Crystal record: InFe5S8 (C2/m)

This crystal was derived from InCr5S8 (C2/m; itself a constructed crystal) by replacing Cr by Fe.

Method
The geometry is from PBEsol (VASP, 500 eV cutoff) under symmetry constraints. Single-point runs followed with r2SCAN (VASP). Values from the machine-learned potential MACE-MPA-0 follow a separate relaxation.

Computing times, on virtual CPUs of a shared AMD EPYC server
Method | k-points | One run
PBEsol (VASP) | 9×4×9 | 7.8 min on 16 CPUs
r2SCAN (VASP) | 9×4×9 | 25 min on 16 CPUs
HSE06 (VASP) | 5×2×5 | 4.3 h on 16 CPUs
MACE-MPA-0 | n/a | under 1 s on 1 CPU
One run is the wall time to compute the 14-atom cell from scratch, at fixed geometry with those k-points, plus any analysis of its bands, orbitals and charges, which differs between methods.

A machine-learned potential finds that this structure, once disturbed, distorts and gains at least 9 meV per atom. The formation energy's elemental references include the S8 molecule. The spins were started parallel, and another order may lie lower.

Structure
data_InFe5S8
_symmetry_space_group_name_H-M 'C2/m'
_symmetry_Int_Tables_number 12
_cell_length_a 16.451
_cell_length_b 3.29
_cell_length_c 7.811
_cell_angle_alpha 90
_cell_angle_beta 103.58
_cell_angle_gamma 90
loop_
_atom_site_label
_atom_site_fract_x
_atom_site_fract_y
_atom_site_fract_z
S1 0.0688 0 0.6739
S2 0.2604 0 0.3497
S3 0.3243 0 0.0145
S4 0.5883 0 0.3225
Fe1 0 0.5 0.5
Fe2 0.1525 0 0.4831
Fe3 0.7967 0 0.1925
In1 0 0 0

Stability
At 0 K, MACE-MPA-0 finds it unstable, with imaginary vibration at the zone centre (down to 83i cm⁻¹).

Properties
Property | Method and value
Formation energy (eV/atom) | PBEsol gives −0.484, MACE-MPA-0 gives −0.369
Spin moment per atom (μB) | PBEsol gives 0.13, r2SCAN gives 0.40
Volume per atom (Å³) | PBEsol gives 14.68, MACE-MPA-0 gives 15.61
Bulk modulus (GPa) | MACE-MPA-0 gives 62

It has no band gap in PBEsol, and the states at the Fermi level are mainly Fe d. PBEsol+DMFT in the program w2dynamics has no result, as it moved more charge than its fixed density allows.